Relaxed structures: AgBa on amorphous Al2O3

The learned potential PET-MAD made the oxide and the electrode by melting and quenching. DFT then relaxed the atoms toward forces of 0.1 eV/Å.

A periodic stack of oxide and electrode (Ag15Al58Ba15O87), relaxed in r2SCAN:
175
Lattice="10.5 0 0 0 10.5 0 0 0 26.4676" pbc="T T T"
Al 3.101 6.144 0.278
O 9.267 4.456 0.396
Al 0.666 0.731 0.528
O 6.528 3.591 0.463
O 3.809 4.4 0.649
O 6.538 6.062 0.654
O 4.295 1.567 0.791
Al 6.049 1.945 0.772
O 1.961 10.049 0.944
Al 3.776 10.335 0.94
Al 3.111 2.857 1.019
O 1.34 6.116 1.041
Al 1.284 8.059 1.131
Al 5.912 7.697 1.238
Al 7.662 4.816 1.297
O 9.96 8.332 1.354
Al 10.418 5.251 1.537
O 4.224 6.988 1.574
O 5.192 9.572 1.715
O 10.487 1.342 2.079
O 8.981 6.13 2.274
O 6.474 1.546 2.449
O 8.207 9.855 2.562
Al 8.671 8.05 2.719
O 2.689 2.658 2.755
O 0.52 4.198 2.838
O 6.819 7.755 2.79
O 2.022 8.001 2.794
Al 6.458 10.262 2.793
O 7.605 4.212 2.982
Al 0.93 2.482 3.054
Al 3.475 6.963 3.192
Al 9.402 0.472 3.273
O 2.972 5.329 3.638
Al 6.966 2.763 3.787
Al 8.412 5.612 3.955
Al 3.486 3.664 4.068
O 10.41 9.724 4.073
O 8.383 1.615 4.195
Al 1.053 8.391 4.196
Al 1.148 5.144 4.345
O 8.905 7.472 4.413
O 6.053 9.764 4.405
O 5.109 3.026 4.48
Al 6.211 7.825 4.546
O 0.642 1.658 4.572
O 4.344 7.683 4.623
O 6.799 6.063 4.841
O 9.842 5.004 4.907
O 1.2 6.819 5.014
O 2.031 3.786 5.296
O 1.947 9.311 5.422
Al 0.595 0.072 5.621
O 7.374 3.416 5.599
Al 8.504 1.813 6.007
Al 3.454 8.533 6.026
Al 1.011 2.541 6.086
Al 6.147 10.055 6.149
Al 8.627 7.652 6.199
O 7.014 8.428 6.216
Al 5.584 2.738 6.26
Al 6.878 5.061 6.298
O 9.538 0.415 6.434
O 6.749 1.203 6.528
O 9.876 3.003 6.691
Al 9.749 4.771 6.674
O 4.471 9.795 6.741
O 1.654 1.066 6.81
Al 1.084 7.083 6.828
O 8.34 5.884 6.975
O 10.112 8.038 7.044
O 4.184 2.17 7.122
O 5.571 4.343 7.142
O 2.768 7.444 7.244
O 0.64 5.492 7.454
Al 3.261 0.803 7.711
Ba 3.179 4.683 8.237
Ba 10.226 0.486 9.113
Ba 5.93 2.239 9.634
Ba 9.356 6.667 9.66
Ba 4.088 8.546 9.756
Ag 2.825 1.167 10.244
Ag 7.257 9.81 11.07
Ag 7.922 4.405 11.483
Ag 1.82 6.83 11.55
Ag 1.5 9.74 11.867
Ba 0.934 3.455 12.171
Ba 5.035 5.524 13.195
Ba 4.041 0.452 13.51
Ba 7.991 1.763 13.525
Ba 9.511 8.352 13.522
Ag 2.396 7.853 14.125
Ag 8.663 5.029 14.156
Ag 0.695 0.814 14.302
Ag 0.893 5.546 14.793
Ag 2.46 3.003 15.266
Ag 4.808 8.099 15.454
Ag 6.507 10.211 15.753
Ag 6.763 4.041 15.928
Ag 9.217 10.469 16.162
Ag 4.892 2.086 16.43
Ba 7.611 6.996 17.045
Ba 10.096 3.295 17.091
Ba 2.303 9.996 17.085
Ba 3.129 5.753 17.38
Al 6.322 3.358 18.33
O 3.453 8.393 18.855
Ba 6.869 0.078 19.042
O 1.122 5.222 19.22
O 6.559 7.604 19.48
O 1.477 10.288 19.547
O 0.346 2.514 19.558
O 4.325 5.903 19.835
Al 4.787 7.614 19.768
O 6.085 2.53 19.862
O 9.322 10.248 19.864
Al 0.169 0.861 20.088
Al 2.619 9.164 20.314
Al 1.127 3.836 20.36
Al 0.557 6.398 20.398
O 9.473 7.246 20.354
Al 7.604 7.091 20.82
O 1.835 7.551 20.969
Al 9.481 8.952 20.985
O 2.714 3.495 21.113
Al 4.013 4.788 21.089
O 4.511 8.845 21.051
O 7.283 0.834 21.648
Al 6.126 2.305 21.61
O 0.405 5.013 21.614
O 7.862 8.635 21.702
O 7.131 5.844 21.845
O 10.32 1.26 21.936
O 2.537 10.172 21.867
O 4.989 3.734 22.142
O 4.667 1.212 22.255
O 10.495 9.221 22.377
Al 3.46 2.505 22.544
O 7.595 3.08 22.486
O 3.578 5.816 22.518
Al 4.245 9.872 22.482
Al 2.562 7.234 22.583
Al 8.701 1.67 22.666
Al 7.243 9.919 22.684
Al 1.133 0.226 22.81
Al 7.404 4.736 23.118
Al 0.188 5.351 23.318
O 1.989 1.715 23.405
O 1.03 6.903 23.513
O 3.449 8.446 23.497
O 5.801 9.661 23.622
O 8.376 0.186 23.793
Al 4.447 4.935 23.808
O 9.008 5.092 23.898
Al 0.145 8.426 23.939
O 3.459 3.488 24.15
O 6.14 4.735 24.408
O 1.288 9.747 24.448
O 9.112 2.406 24.627
O 0.737 4.192 24.592
Al 1.912 2.87 24.726
O 9.429 8.023 25.028
Al 2.806 8.984 25.022
Al 9.541 3.982 25.188
Al 8.43 0.992 25.345
O 4.192 5.948 25.315
Al 5.953 9.792 25.398
O 4.2 9.813 25.752
O 6.736 0.871 25.963
Al 5.501 4.931 26.161
O 2.355 7.776 26.183
O 9.569 0.089 26.345
O 1.708 2.223 26.428
O 7.009 8.697 26.422
Al 8.898 8.845 26.411

A periodic stack of oxide and electrode (Ag15Al58Ba15O87), relaxed in r2SCAN:
175
Lattice="10.5 0 0 0 10.5 0 0 0 26.6952" pbc="T T T"
O 4.042 5.293 0.024
O 10.259 7.321 0.145
Al 5.849 8.602 0.242
O 5.885 10.31 0.176
O 6.895 4.064 0.363
Al 5.189 4.03 0.509
O 0.446 1.573 0.625
O 7.598 8.198 0.65
Al 0.697 3.336 0.762
Al 2.51 5.274 0.956
Al 5.748 1.247 1.056
O 4.475 8.17 1.223
O 0.709 9.452 1.188
Al 7.987 3.407 1.511
O 9.739 3.899 1.635
O 7.445 1.671 1.743
O 2.268 3.616 1.677
Al 0.393 7.791 1.897
Al 0.857 0.495 2.036
O 1.622 6.419 1.98
O 4.879 4.046 2.311
Al 7.718 7.746 2.345
O 4.756 1.415 2.536
O 9.268 6.93 2.514
O 2.331 1.003 2.821
Al 3.438 2.793 2.773
O 6.245 6.838 2.76
Al 8.146 0.536 2.945
Al 9.454 5.184 2.929
Al 4.62 7.684 2.867
O 7.767 4.497 2.972
O 9.939 0.542 3.093
Al 6.082 5.075 3.171
O 7.602 9.303 3.239
Al 3.82 0.248 3.478
O 3.672 6.401 3.632
Al 1.832 6.42 3.803
O 0.919 8.033 3.756
O 4.423 9.127 3.941
O 0.293 5.287 4.079
O 2.986 3.31 4.479
O 8.033 1.195 4.575
Al 9.932 0.71 4.912
O 5.79 5.163 4.875
O 3.854 0.927 5.084
Al 7.643 8.986 5.065
O 10.489 2.364 5.234
Al 0.286 8.674 5.303
Al 4.06 5.84 5.417
O 9.259 9.575 5.399
O 2.145 6.008 5.544
O 7.571 7.348 5.537
O 1.049 10.325 5.527
Al 1.544 3.183 5.612
Al 4.749 9.083 5.822
Al 4.111 2.697 5.921
O 8.813 4.912 5.88
Al 0.203 5.705 5.86
Al 7.159 5.69 5.91
O 6.401 9.954 5.928
Al 7.032 1.28 6.04
Al 2.566 0.427 6.213
O 4.585 7.367 6.157
O 5.708 2.289 6.43
Al 9.414 3.312 6.384
O 0.089 7.365 6.467
O 4.052 4.448 6.656
O 2.479 2.14 6.773
O 0.563 4.179 6.783
O 3.464 9.64 6.92
O 8.36 2.066 7.03
O 6.622 5.484 7.56
Ba 2.53 7.505 7.908
Al 5.151 4.682 8.119
Ba 8.16 7.44 8.443
Ba 1.876 3.453 9.359
Ba 7.346 2.322 9.481
Ag 9.148 5.162 10.63
Ag 0.856 6.839 10.715
Ag 6.71 9.836 11.201
Ba 10.15 9.969 11.529
Ag 7.453 7.212 11.691
Ag 9.914 2.901 11.929
Ag 2.392 5.051 12.319
Ba 3.691 8.229 12.291
Ag 5.047 0.945 12.891
Ag 7.813 1.406 12.952
Ba 5.875 4.434 13.065
Ba 10.153 6.141 13.745
Ba 1.9 2.134 14.052
Ba 7.084 9.019 14.574
Ag 8.991 3.164 14.771
Ag 0.234 9.626 14.798
Ag 2.837 5.511 15.043
Ag 6.196 1.963 15.341
Ag 5.336 6.378 15.786
Ag 7.304 4.422 16.713
Ag 9.534 8.114 16.788
Ba 2.619 8.616 16.907
Ba 8.89 1.117 17.298
Ba 0.144 4.796 17.712
Ba 4.416 3.615 17.844
Ba 6.715 7.56 18.669
Al 7.677 3.919 19.31
O 9.154 2.897 19.434
O 1.562 7.947 19.461
O 2.361 5.059 19.555
O 4.226 7.655 19.7
O 6.232 2.745 19.845
O 5.768 10.037 19.768
Al 2.735 6.74 19.962
O 1.176 2.388 20.339
Al 9.247 6.569 20.323
Al 6.472 1.003 20.421
O 2.906 10.225 20.38
O 0.005 10.498 20.432
Al 4.442 9.212 20.549
Al 1.334 9.319 20.486
O 7.797 5.341 20.597
O 8.513 8.215 20.597
O 8.187 0.776 20.733
Al 9.915 1.864 20.652
O 3.58 2.746 20.731
Al 2.131 3.848 20.798
Al 2.506 1.329 21.007
Al 8.99 9.76 21.174
Al 5.199 3.194 21.422
O 5.122 5.063 21.448
O 2.715 6.599 21.767
O 5.498 1.22 21.869
O 10.102 6.503 21.952
Al 6.913 5.13 22.13
O 4.611 8.612 22.244
O 1.163 8.819 22.21
O 6.905 3.317 22.27
O 9.915 2.508 22.389
Al 4.481 6.539 22.396
Al 1.194 7.081 22.536
O 1.79 0.95 22.585
O 1.912 3.877 22.595
O 9.332 9.976 22.938
O 6.29 6.607 22.956
Al 8.408 3.008 23.166
O 4.699 3.219 23.308
O 8.407 4.797 23.439
Al 0.635 10.172 23.362
Al 5.816 1.858 23.483
Al 1.072 2.381 23.471
Al 9.453 6.162 23.578
Al 4.922 9.575 23.738
Al 3.267 4.065 23.791
O 7.551 1.604 24.037
O 3.815 5.792 24.005
O 6.728 9.332 24.049
O 0.641 6.407 24.137
O 4.686 0.736 24.342
Al 6.854 7.546 24.288
Al 8.213 10.444 24.262
O 0.239 1.179 24.517
O 8.563 7.332 24.655
O 2.501 2.773 24.793
O 3.934 8.601 24.832
O 0.998 9.284 24.902
Al 3.564 1.51 25.539
Al 4.082 6.747 25.525
O 5.819 7.256 25.684
Al 2.515 9.029 25.776
O 9.107 9.985 25.761
Al 0.889 6.434 25.855
Al 0.426 0.232 26.019
O 2.541 0.248 26.221
O 2.427 7.233 26.18
Al 8.955 8.268 26.185
O 1.164 4.816 26.497
O 4.719 2.361 26.687

A periodic stack of oxide and electrode (Ag15Al58Ba15O87), relaxed in r2SCAN:
175
Lattice="10.5 0 0 0 10.5 0 0 0 27.2066" pbc="T T T"
Al 3.488 1.101 0.13
O 4.377 2.629 0.072
O 7.774 9.511 0.083
O 5.451 7.416 0.34
Al 9.104 5.181 0.435
Al 1.885 5.451 0.46
O 4.838 10.335 0.525
Al 4.194 8.683 0.644
Al 5.945 3.072 0.73
O 8.527 3.471 0.692
Al 9.504 9.492 0.838
O 6.921 1.62 1.014
O 0.22 5.035 1.044
O 7.999 6.333 0.966
Al 6.537 10.418 0.968
O 9.623 0.708 1.119
O 2.166 7.032 1.335
O 0.941 9.368 1.313
Al 6.392 6.32 1.488
Al 0.991 0.865 1.566
O 5.553 4.674 1.606
Al 8.627 2.026 1.823
O 2.818 1.257 2.018
O 2.401 4.444 2.026
O 9.301 8.598 2.371
O 3.863 8.788 2.426
O 0.136 2.464 2.452
Al 0.696 4.158 2.527
Al 4.039 4.641 2.593
O 6.588 9.634 2.618
Al 2.802 7.432 2.902
Al 0.423 9.007 3.041
O 6.676 6.998 3.171
Al 7.787 8.427 3.247
O 0.672 0.179 3.402
O 7.911 1.876 3.423
O 4.037 6.245 3.36
Al 5.01 9.628 3.537
Al 3.433 1.877 3.557
O 4.329 3.459 3.862
O 4.891 0.858 3.987
O 0.024 4.564 4.035
O 1.467 7.905 3.98
Al 0.388 1.739 4.116
Al 5.367 6.844 4.389
Al 6.613 1.516 4.534
O 1.986 2.453 4.532
O 8.597 8.793 4.783
O 5.075 8.486 4.87
O 9.862 1.34 5.482
O 5.624 5.541 5.55
Al 4.91 3.868 5.56
Al 9.999 4.916 5.63
O 2.123 5.663 5.597
O 7.101 0.298 5.695
Al 2.075 3.923 5.739
Al 8.78 10.423 5.653
O 6.305 2.81 5.753
Al 1.383 7.228 5.752
O 10.153 6.672 5.987
O 8.334 4.603 6.067
Al 8.961 7.914 6.334
O 3.558 3.484 6.561
O 0.486 3.651 6.566
Al 7.016 5.665 6.695
Al 7.521 3.251 7.028
O 7.453 7.303 6.951
O 1.565 8.464 6.952
O 9.484 9.479 6.993
Al 10.311 2.055 7.101
Ba 5.622 9.323 7.418
O 0.94 0.913 7.76
O 8.707 2.253 7.783
O 6.695 4.512 7.974
Al 0.614 9.628 7.957
Ba 2.977 2.274 8.884
Ba 1.543 6.695 10.153
Ag 9.722 8.965 10.218
Ba 8.209 1.469 10.294
Ba 7.295 5.814 10.296
Ag 6.909 9.027 10.904
Ag 4.839 0.282 10.997
Ag 0.423 3.416 11.074
Ba 1.515 0.141 12.288
Ag 9.691 5.365 12.675
Ag 9.528 2.498 13.464
Ba 2.406 4.099 13.601
Ag 6.97 5.482 13.598
Ag 1.249 7.18 13.561
Ba 4.57 8.149 13.714
Ba 8.743 8.507 13.756
Ba 6.109 2.061 13.956
Ag 1.314 9.223 15.445
Ag 0.815 1.662 15.467
Ag 5.111 5.108 15.601
Ag 3.385 0.687 15.665
Ag 8.745 0.748 15.696
Ag 2.706 6.732 15.994
Ba 9.02 4.872 16.172
Ag 8.398 8.785 17.026
Ba 2.832 3.766 17.692
Ba 5.617 7.178 18.221
Ba 0.63 0.036 18.548
Ba 6.524 0.712 18.505
O 9.226 5.422 18.84
Al 9.171 7.208 18.957
O 10.164 2.317 19.591
O 0.095 8.056 19.612
Al 9.995 4.096 19.69
O 1.197 4.579 19.734
O 3.938 3.568 20.15
O 2.423 0.784 20.386
O 8.051 7.716 20.423
O 8.49 0.285 20.486
O 6.322 5.621 20.774
Al 9.156 1.853 20.952
Al 3.032 2.288 21.004
O 8.667 3.636 21.021
Al 0.881 7.965 21.134
Al 4.87 4.659 21.169
Al 2.019 5.018 21.171
Al 3.641 10.18 21.236
O 2.55 8.488 21.29
Al 8.603 9.22 21.269
O 3.571 5.817 21.591
Al 7.398 4.541 21.789
Al 6.922 7.18 21.78
O 0.955 6.312 21.884
O 4.098 1.517 22.138
O 2.087 3.424 22.058
O 10.22 8.976 22.114
O 5.943 3.6 22.286
Al 3.608 7.542 22.417
O 5.363 7.587 22.48
O 7.379 8.927 22.525
O 9.335 1.613 22.745
O 7.747 5.923 22.862
O 3.974 9.626 23.021
Al 5.267 2.171 23.222
Al 5.748 9.29 23.254
O 6.426 0.829 23.634
O 9.915 4.555 23.633
Al 0.604 5.86 23.553
Al 2.475 3.372 23.79
Al 10.02 2.829 23.906
Al 10.373 8.972 23.892
Al 8.164 0.852 23.963
O 2.069 5.053 24.093
O 2.928 7.538 24.095
O 10.046 7.174 24.16
O 1.169 2.302 24.431
O 4.152 3.134 24.361
Al 8.62 6.03 24.425
O 1.268 9.787 24.58
O 8.902 9.824 24.581
Al 3.4 9.273 24.801
O 8.714 2.229 25.047
O 5.289 8.787 24.989
O 4.782 5.838 25.283
Al 2.918 6.136 25.258
O 7.528 7.257 25.309
Al 1.663 0.826 25.36
O 3.398 0.525 25.486
Al 5.766 7.235 25.693
Al 4.554 4.014 25.912
O 8.813 4.974 25.877
Al 8.426 8.664 25.88
Al 8.039 3.402 26.149
O 1.433 6.562 26.246
O 6.334 3.709 26.28
O 3.044 4.74 26.543
O 2.963 8.685 26.596
O 10.029 8.473 26.673
O 1.605 1.168 27.091
Al 1.335 8.099 27.166
